Relaxed structures from a DFT study of La in place of Hf at the head-to-tail 90° domain wall on (011) in polar orthorhombic (Pca21) HfO2

They can include metastable forms and reference structures, such as a clean host or a free molecule. Learned potentials proposed many of the starting structures, and made any amorphous part.

The defect with the wall at one place (Hf87LaO176, charge -1), relaxed in r2SCAN+rVV10:
264
Lattice="7.1141 5.2312 0 0 10.4624 0 3.5564 -0.0795 39.3342" pbc="T T T"
O 1.426 3.362 0.295
O 1.426 8.593 0.295
O 4.842 3.727 0.764
O 1.604 6.043 0.818
O 4.842 8.958 0.764
O 1.604 11.275 0.818
Hf 6.661 7.959 0.86
Hf 6.661 13.19 0.86
Hf 3.146 2.459 0.965
O 5.018 6.364 1.005
Hf 3.146 7.69 0.965
O 5.018 11.596 1.005
O 6.766 9.692 2.115
O 6.766 14.923 2.115
O 2.933 4.049 2.498
O 2.933 9.28 2.498
Hf 4.816 5.032 2.62
O 7.155 7.101 2.607
Hf 4.816 10.263 2.62
O 7.155 12.333 2.607
Hf 1.314 5.392 2.775
O 3.178 6.645 2.774
Hf 1.314 10.623 2.775
O 3.178 11.876 2.774
O 4.945 8.525 3.846
O 4.945 13.757 3.847
O 1.131 3.8 4.329
O 5.43 5.907 4.339
O 1.131 9.032 4.329
O 5.431 11.139 4.34
Hf 2.986 2.769 4.41
Hf 2.986 8 4.41
O 1.406 1.203 4.616
O 1.406 6.434 4.617
Hf 6.64 7.663 4.556
Hf 6.639 12.895 4.557
O 3.168 4.519 5.599
O 3.168 9.751 5.599
O 3.672 7.138 6.103
O 6.44 9.225 6.105
O 3.671 12.369 6.104
O 6.44 14.457 6.105
Hf 1.187 5.036 6.193
Hf 1.188 10.268 6.194
Hf 4.857 5.379 6.32
Hf 4.857 10.611 6.32
O 6.722 6.6 6.395
O 6.721 11.831 6.396
O 1.382 3.277 7.368
O 1.382 8.509 7.368
O 4.649 3.816 7.878
O 1.899 5.895 7.878
O 4.649 9.047 7.877
O 1.9 11.125 7.88
Hf 6.509 7.996 7.973
Hf 6.509 13.228 7.974
Hf 3.074 2.424 8.098
Hf 3.074 7.655 8.097
O 4.933 6.436 8.17
O 4.931 11.667 8.171
O 6.713 4.528 9.133
O 6.712 9.758 9.13
O 2.86 3.982 9.651
Hf 4.722 5.036 9.748
O 7.229 7.135 9.653
O 2.863 9.209 9.653
Hf 4.721 10.266 9.747
O 7.228 12.367 9.652
Hf 1.287 5.378 9.87
O 3.149 6.592 9.946
Hf 1.291 10.605 9.874
O 3.147 11.825 9.948
O 4.929 3.269 10.896
O 4.934 8.496 10.898
O 1.069 3.821 11.423
O 5.444 5.889 11.43
O 1.073 9.045 11.421
O 5.449 11.119 11.424
Hf 2.934 2.766 11.52
Hf 2.941 7.986 11.526
Hf 6.619 7.646 11.646
O 1.362 1.205 11.722
O 1.363 6.44 11.719
Hf 6.613 12.882 11.653
O 3.15 9.754 12.647
O 3.148 4.537 12.664
O 3.675 1.916 13.188
O 6.395 3.971 13.203
O 3.665 7.136 13.213
O 6.396 9.212 13.204
Hf 8.269 10.274 13.29
Hf 8.272 15.482 13.29
Hf 4.832 5.371 13.438
Hf 4.818 10.614 13.425
O 6.69 6.577 13.499
O 6.687 11.812 13.495
O 1.362 3.273 14.411
O 1.346 8.472 14.421
O 1.964 0.611 14.928
O 4.612 3.806 14.968
O 1.852 5.877 14.991
Hf 6.478 8 15.039
O 4.604 9.066 14.989
Hf 6.477 13.211 15.083
Hf 3.028 2.408 15.198
Hf 3.03 7.645 15.223
O 4.901 6.441 15.305
O 4.918 11.673 15.268
O 6.669 4.488 16.27
O 6.664 9.662 16.378
O 7.362 7.073 16.558
O 2.832 3.947 16.742
O 2.73 9.184 16.693
Hf 4.64 10.277 16.848
O 7.184 12.338 16.777
Hf 4.666 5.005 16.856
Hf 8.381 5.353 16.977
Hf 8.379 10.605 17.019
O 3.133 1.342 17.052
O 3.074 6.574 17.074
O 4.878 3.22 18.027
O 4.631 8.584 17.988
O 5.239 5.759 18.6
O 8.371 9.171 18.62
O 5.407 11.072 18.584
O 8.148 14.282 18.585
Hf 2.946 2.728 18.672
La 6.544 7.759 18.713
Hf 2.842 7.985 18.684
Hf 6.571 12.878 18.792
O 8.565 6.373 18.86
O 8.422 11.679 18.883
O 3.103 9.67 19.99
O 3.139 4.386 20.116
O 3.656 1.871 20.372
O 6.398 3.96 20.354
O 3.575 7.085 20.376
Hf 8.229 5.057 20.464
O 6.471 9.339 20.548
Hf 8.288 10.311 20.495
Hf 4.834 5.337 20.616
Hf 4.812 10.588 20.6
O 6.641 11.88 20.641
O 6.68 6.512 20.793
O 8.423 8.559 21.782
O 8.41 13.824 21.764
O 4.786 3.748 22.234
O 8.914 5.965 22.158
O 4.714 8.983 22.197
O 8.784 11.246 22.203
Hf 3.062 2.501 22.323
Hf 6.503 7.938 22.284
Hf 6.524 13.135 22.279
Hf 3.041 7.718 22.354
O 4.828 6.377 22.477
O 4.899 11.585 22.457
O 2.93 4.13 23.79
O 6.72 4.341 23.825
O 2.928 9.332 23.837
O 6.697 9.565 23.827
O 7.026 6.983 24.012
O 7.003 12.211 24.039
O 3.021 1.52 24.149
Hf 4.715 5.045 24.07
Hf 8.444 5.372 24.139
Hf 4.704 10.281 24.07
O 2.982 6.739 24.173
Hf 8.427 10.59 24.184
O 4.899 3.337 25.372
O 4.903 8.564 25.367
O 8.615 8.929 25.808
O 8.611 14.157 25.831
O 4.724 6.013 25.854
Hf 6.792 7.931 25.867
O 4.704 11.232 25.859
Hf 6.793 13.172 25.877
Hf 3.189 2.423 25.989
O 8.436 6.329 26.024
Hf 3.184 7.667 25.988
O 8.417 11.563 26.049
O 6.686 4.433 27.178
O 6.688 9.658 27.169
O 3.397 4.024 27.557
Hf 8.636 5.013 27.642
O 6.31 7.074 27.636
O 3.399 9.258 27.561
Hf 8.636 10.24 27.649
O 6.294 12.308 27.639
O 3.148 1.392 27.815
Hf 5.022 5.366 27.792
O 3.151 6.625 27.81
Hf 5.025 10.593 27.796
O 8.509 8.512 28.914
O 8.509 13.745 28.913
Hf 3.354 2.74 29.434
O 5.202 3.77 29.38
O 8.033 5.887 29.383
Hf 3.353 7.973 29.432
O 5.205 9.001 29.379
O 8.031 11.12 29.381
O 4.932 6.402 29.644
Hf 6.814 7.639 29.574
O 4.93 11.632 29.648
Hf 6.812 12.874 29.573
O 3.177 4.481 30.668
O 3.179 9.711 30.67
O 9.803 7.106 31.149
O 9.803 12.337 31.148
O 7.004 3.98 31.159
Hf 5.152 5.019 31.218
O 7.005 9.211 31.159
Hf 5.153 10.25 31.219
Hf 8.601 5.353 31.34
Hf 8.6 10.585 31.341
O 6.731 6.587 31.428
O 6.732 11.819 31.427
O 4.971 3.276 32.451
O 4.971 8.506 32.452
O 4.47 5.879 32.925
O 8.793 9.011 32.925
O 4.471 11.111 32.925
O 8.792 14.241 32.925
Hf 6.949 7.962 33.002
Hf 6.948 13.194 33.002
Hf 3.275 2.408 33.121
Hf 3.275 7.64 33.121
O 8.525 6.399 33.205
O 8.525 11.63 33.205
O 6.762 4.451 34.275
O 6.762 9.682 34.275
O 3.455 3.973 34.701
O 6.264 7.079 34.697
O 3.455 9.205 34.701
O 6.264 12.31 34.697
Hf 8.744 5.026 34.78
Hf 8.744 10.257 34.78
Hf 5.05 5.33 34.903
Hf 5.05 10.561 34.903
O 3.221 1.361 34.975
O 3.221 6.593 34.974
O 8.573 8.533 36.044
O 8.573 13.764 36.044
O 5.156 3.73 36.482
O 8.155 5.943 36.473
O 5.156 8.961 36.482
O 8.155 11.174 36.473
Hf 3.381 2.675 36.591
Hf 3.381 7.906 36.591
Hf 6.84 7.677 36.657
Hf 6.839 12.908 36.657
O 4.993 6.34 36.765
O 4.993 11.571 36.765
O 6.969 4.066 38.101
O 6.969 9.297 38.101
O 10.303 9.561 38.058
O 10.303 14.793 38.058
O 9.953 6.969 38.315
O 9.953 12.2 38.315
Hf 5.194 5.008 38.371
Hf 5.194 10.239 38.371
Hf 8.574 5.321 38.472
O 6.876 6.679 38.46
Hf 8.574 10.552 38.472
O 6.876 11.91 38.461
